Relaxed structures: Ba0.5Ca0.5SnO3/SrHfO3 on KTaO3(001)

Each layer is strained to the substrate's lattice, and an alloy is one ordered cell. In a superlattice, the layers' middles were held while the interfaces relaxed.

Bulk Ba0.5Ca0.5SnO3, strained in its (001) plane, started from a⁻a⁻c⁺ tilts (Ba0.5Ca0.5SnO3), relaxed in r2SCAN:
{"group": "P2_1/m", "cell": {"a": 5.643, "b": 8.247, "c": 5.643, "beta": 90.0}, "sites": [["Ba", "2e", 0.4885, 0.25, 0.0117], ["Ca", "2e", 0.0144, 0.75, 0.4852], ["O", "2e", 0.0281, 0.75, 0.0622], ["O", "2e", 0.4374, 0.75, 0.4724], ["O", "4f", 0.2031, 0.0444, 0.2969], ["O", "4f", 0.2854, 0.0003, 0.7854], ["Sn", "2a", 0, 0, 0], ["Sn", "2d", 0.5, 0, 0.5]]}

Bulk Ba0.5Ca0.5SnO3, strained in its (001) plane, started from a⁻a⁻c⁻ tilts (Ba0.5Ca0.5SnO3), relaxed in r2SCAN:
{"group": "P2/c", "cell": {"a": 5.643, "b": 5.643, "c": 8.256, "beta": 90.28}, "sites": [["Ba", "2e", 0, 0.4993, 0.75], ["Ca", "2f", 0.5, 0.0118, 0.25], ["O", "2e", 0, 0.0289, 0.25], ["O", "2f", 0.5, 0.4378, 0.25], ["O", "4g", 0.2129, 0.2874, 0.5163], ["O", "4g", 0.3019, 0.1989, 0.9747], ["Sn", "2a", 0, 0, 0], ["Sn", "2b", 0.5, 0.5, 0]]}

A superlattice of the two layers (5 Ba, 6 Ca, 13 Hf, 72 O, 11 Sn and 13 Sr atoms), relaxed in r2SCAN:
120
Lattice="5.643 0 0 0 5.643 0 0 -0.0114 49.8849" pbc="T T T"
O 4.568 3.918 0.326
Ba 2.899 5.576 2.024
O 0.142 0.335 2.057
Ca 0.115 2.719 2.111
O 2.522 2.686 2.062
O 4.509 3.959 3.772
O 4.024 1.2 4.112
Sn 2.827 2.823 4.12
O 1.621 4.442 4.101
Sn 0 5.64 4.118
O 1.134 1.689 4.469
Ba 2.755 0.067 6.178
Ca 5.559 2.906 6.185
O 3.171 2.975 6.184
O 5.491 5.293 6.183
O 1.146 1.675 7.881
Sn 0 0 8.247
O 4.032 1.211 8.249
Sn 2.821 2.821 8.247
O 1.611 4.432 8.244
O 4.497 3.968 8.613
O 0.158 0.351 10.308
Ca 0.081 2.738 10.308
O 2.468 2.666 10.308
Ba 2.886 5.577 10.308
O 4.497 3.968 12.004
Sn 0 0 12.37
O 4.032 1.211 12.368
Sn 2.821 2.821 12.37
O 1.611 4.432 12.372
O 1.146 1.675 12.736
Ba 2.757 0.066 14.432
Ca 5.562 2.905 14.432
O 3.175 2.977 14.432
O 5.485 5.292 14.432
O 1.137 1.684 16.144
Sn 5.642 -0.001 16.506
O 4.025 1.205 16.516
Sn 2.822 2.822 16.506
O 1.615 4.438 16.512
O 4.499 3.965 16.856
Ca 0.091 2.727 18.522
O 0.15 0.348 18.58
O 2.471 2.672 18.58
Ba 2.895 5.568 18.607
O 4.558 3.906 20.242
O 3.987 1.14 20.736
Sn 2.835 2.813 20.655
O 1.683 4.478 20.739
Sn 0.008 5.627 20.655
O 1.162 1.659 21.025
Ca 5.546 2.917 22.647
Sr 2.744 0.078 22.722
O 3.159 3.007 22.685
O 5.455 5.307 22.685
O 1.087 1.735 24.385
Hf 5.625 0 24.743
Hf 2.819 2.839 24.743
O 3.903 1.093 24.799
O 1.732 4.565 24.793
O 4.544 3.92 24.988
Sr 2.815 0.005 26.847
O 0.143 0.156 26.839
O 2.655 2.684 26.839
Sr 0.024 2.796 26.864
O 3.929 4.533 28.815
Hf 0.017 0.002 28.937
O 4.569 1.738 28.936
Hf 2.818 2.802 28.938
O 1.083 3.894 28.953
O 1.765 1.054 29.068
Sr 5.641 2.819 31.038
O 2.872 2.869 31.039
Sr 2.86 5.607 31.046
O 5.57 5.608 31.039
Hf 0 -0.004 33.143
O 1.071 1.746 33.125
Hf 2.821 2.817 33.143
O 1.751 4.568 33.125
O 3.892 1.066 33.16
O 4.572 3.888 33.16
O 0.029 -0.005 35.235
Sr 2.814 -0.005 35.235
Sr 0.008 2.816 35.235
O 2.793 2.816 35.235
Hf 0 -0.006 37.328
O 1.751 1.065 37.346
O 4.572 1.745 37.31
Hf 2.821 2.815 37.328
O 1.071 3.886 37.346
O 3.892 4.566 37.31
Sr 2.829 -0.007 39.421
O 5.614 -0.007 39.421
O 2.85 2.814 39.421
Sr 5.635 2.814 39.421
Hf 0.002 -0.002 41.516
O 3.894 1.064 41.523
O 1.065 1.749 41.464
Hf 2.817 2.811 41.515
O 1.748 4.562 41.499
O 4.562 3.895 41.572
Sr 2.787 0.022 43.594
O 0.097 0.053 43.611
O 2.753 2.728 43.607
Sr 0.009 2.804 43.613
O 3.89 4.566 45.541
O 4.565 1.729 45.698
Hf 2.833 2.822 45.697
O 1.084 3.889 45.701
Hf 5.635 5.622 45.704
O 1.719 1.095 45.844
Sr 5.641 2.816 47.791
O 3.002 2.961 47.785
O 5.496 5.447 47.784
Sr 2.837 5.615 47.768
O 1.191 1.613 49.637
O 4.012 1.122 49.759
O 1.68 4.459 49.759
Hf 2.844 2.786 49.855
Sn 0.024 5.607 49.858
